Relaxed surfaces of AuZn (Pm-3m)

Miller indices refer to the conventional cell with roughly a = 3.1 Å. A slab's termination, or an adsorbate's site, needn't be the most stable one. Unless it was free, the lattice is the bulk crystal's, which may come from another functional.

A (110) slab (4 Au and 4 Zn atoms), relaxed in RPBE:
8
Lattice="3.2203 0 0 0 4.5541 0 0 0 21.0512" pbc="T T F"
Au 0 0 7.047
Zn 1.61 2.277 7.075
Zn 1.61 0 9.257
Au 0 2.277 9.51
Au 0 0 11.541
Zn 1.61 2.277 11.794
Zn 1.61 0 13.977
Au 0 2.277 14.005

A (110) slab with Cl added as an adsorbate (16 Au, 1 Cl and 16 Zn atoms), relaxed in RPBE with the first 16 atoms held:
33
Lattice="6.4405 4.5541 0 -6.4405 4.5541 0 0 0 21.0512" pbc="T T F"
Au 0 0 5.797
Zn -1.61 2.277 5.825
Zn 1.61 2.277 5.825
Au -3.22 4.554 5.797
Au 0 4.554 5.797
Au 3.22 4.554 5.797
Zn -1.61 6.831 5.825
Zn 1.61 6.831 5.825
Zn -4.83 4.554 8.007
Zn -1.61 4.554 8.007
Zn 1.61 4.554 8.007
Zn 4.83 4.554 8.007
Au -3.22 2.277 8.26
Au 0 2.277 8.26
Au 3.22 2.277 8.26
Au 0 6.831 8.26
Au 0 4.554 10.216
Au -3.213 4.554 10.268
Au 3.213 4.554 10.268
Zn -1.618 2.25 10.535
Zn 1.618 2.25 10.535
Zn -1.618 6.859 10.535
Zn 1.618 6.859 10.535
Au 0 0 10.663
Au 0 2.613 12.651
Au 0 6.495 12.651
Au -3.22 2.277 12.792
Au 3.22 2.277 12.792
Zn -4.744 4.554 12.907
Zn -1.817 4.554 12.941
Zn 1.817 4.554 12.941
Zn 4.744 4.554 12.907
Cl 0 0 14.697

A (110) slab with Cl added as an adsorbate (16 Au, 1 Cl and 16 Zn atoms), relaxed in RPBE with the first 16 atoms held:
33
Lattice="6.4405 4.5541 0 -6.4405 4.5541 0 0 0 21.0512" pbc="T T F"
Au 0 0 5.797
Zn -1.61 2.277 5.825
Zn 1.61 2.277 5.825
Au -3.22 4.554 5.797
Au 0 4.554 5.797
Au 3.22 4.554 5.797
Zn -1.61 6.831 5.825
Zn 1.61 6.831 5.825
Zn -4.83 4.554 8.007
Zn -1.61 4.554 8.007
Zn 1.61 4.554 8.007
Zn 4.83 4.554 8.007
Au -3.22 2.277 8.26
Au 0 2.277 8.26
Au 3.22 2.277 8.26
Au 0 6.831 8.26
Au -0.015 4.554 10.237
Au 3.236 4.554 10.237
Zn -1.61 2.277 10.46
Au -6.371 4.554 10.457
Au -3.29 4.554 10.457
Zn -1.61 6.831 10.46
Zn 1.61 2.307 10.568
Zn 1.61 6.801 10.568
Au -0.072 2.387 12.691
Au 3.292 2.387 12.691
Au -0.072 6.721 12.691
Au 3.292 6.721 12.691
Zn -1.683 4.554 12.765
Zn 1.61 4.554 12.755
Zn 4.903 4.554 12.765
Zn -4.83 4.554 12.878
Cl -4.83 4.554 15.111

A (110) slab with OH added as an adsorbate (16 Au, 1 H, 1 O and 16 Zn atoms), relaxed in RPBE with the first 16 atoms held:
34
Lattice="6.4405 4.5541 0 -6.4405 4.5541 0 0 0 21.0512" pbc="T T F"
Au 0 0 5.797
Zn -1.61 2.277 5.825
Zn 1.61 2.277 5.825
Au -3.22 4.554 5.797
Au 0 4.554 5.797
Au 3.22 4.554 5.797
Zn -1.61 6.831 5.825
Zn 1.61 6.831 5.825
Zn -4.83 4.554 8.007
Zn -1.61 4.554 8.007
Zn 1.61 4.554 8.007
Zn 4.83 4.554 8.007
Au -3.22 2.277 8.26
Au 0 2.277 8.26
Au 3.22 2.277 8.26
Au 0 6.831 8.26
Au -0.001 4.551 10.187
Au -3.266 4.558 10.286
Au 3.265 4.558 10.286
Au 0 0.01 10.423
Zn -1.626 2.29 10.57
Zn 1.626 2.291 10.57
Zn -1.595 6.832 10.572
Zn 1.595 6.832 10.573
Au -0.001 2.804 12.668
Au -0.001 6.276 12.699
Zn -4.792 4.586 12.788
Zn 4.79 4.586 12.785
Au -3.178 6.834 12.816
Au 3.177 6.833 12.816
Zn -1.948 4.533 13.116
Zn 1.946 4.532 13.117
O -0.002 9.061 13.973
H -0.002 0.604 14.697

A (110) slab with OH added as an adsorbate (16 Au, 1 H, 1 O and 16 Zn atoms), relaxed in RPBE with the first 16 atoms held:
34
Lattice="6.4405 4.5541 0 -6.4405 4.5541 0 0 0 21.0512" pbc="T T F"
Au 0 0 5.797
Zn -1.61 2.277 5.825
Zn 1.61 2.277 5.825
Au -3.22 4.554 5.797
Au 0 4.554 5.797
Au 3.22 4.554 5.797
Zn -1.61 6.831 5.825
Zn 1.61 6.831 5.825
Zn -4.83 4.554 8.007
Zn -1.61 4.554 8.007
Zn 1.61 4.554 8.007
Zn 4.83 4.554 8.007
Au -3.22 2.277 8.26
Au 0 2.277 8.26
Au 3.22 2.277 8.26
Au 0 6.831 8.26
Au 3.163 4.499 10.247
Au -0.042 4.529 10.255
Au -6.378 4.571 10.376
Au -3.286 4.58 10.384
Zn -1.543 6.842 10.443
Zn 1.645 6.801 10.509
Zn -1.636 2.25 10.583
Zn 1.479 2.271 10.752
Zn 4.851 4.443 12.59
Au -3.041 6.807 12.636
Zn -1.657 4.536 12.718
Au 0.081 6.693 12.697
Zn 1.475 4.291 12.773
Au 3.079 6.49 12.826
Zn -4.569 4.335 12.923
Au -0.421 2.318 13.01
O 0.971 0.797 14.323
H -6.003 4.777 14.9

A (110) slab (16 Au and 16 Zn atoms), relaxed in RPBE with the first 16 atoms held:
32
Lattice="6.4405 4.5541 0 -6.4405 4.5541 0 0 0 21.0512" pbc="T T F"
Au 0 0 5.797
Zn -1.61 2.277 5.825
Zn 1.61 2.277 5.825
Au -3.22 4.554 5.797
Au 0 4.554 5.797
Au 3.22 4.554 5.797
Zn -1.61 6.831 5.825
Zn 1.61 6.831 5.825
Zn -4.83 4.554 8.007
Zn -1.61 4.554 8.007
Zn 1.61 4.554 8.007
Zn 4.83 4.554 8.007
Au -3.22 2.277 8.26
Au 0 2.277 8.26
Au 3.22 2.277 8.26
Au 0 6.831 8.26
Au 0 0.002 10.295
Au -0.001 4.548 10.297
Au -3.226 4.555 10.298
Au 3.226 4.555 10.297
Zn -1.614 2.279 10.56
Zn 1.614 2.279 10.561
Zn -1.606 6.827 10.554
Zn 1.606 6.827 10.555
Zn -4.838 4.543 12.739
Zn -1.617 4.532 12.743
Zn 1.615 4.532 12.745
Zn 4.836 4.543 12.737
Au -0.001 2.259 12.782
Au -3.207 6.816 12.784
Au -0.001 6.81 12.786
Au 3.207 6.815 12.784
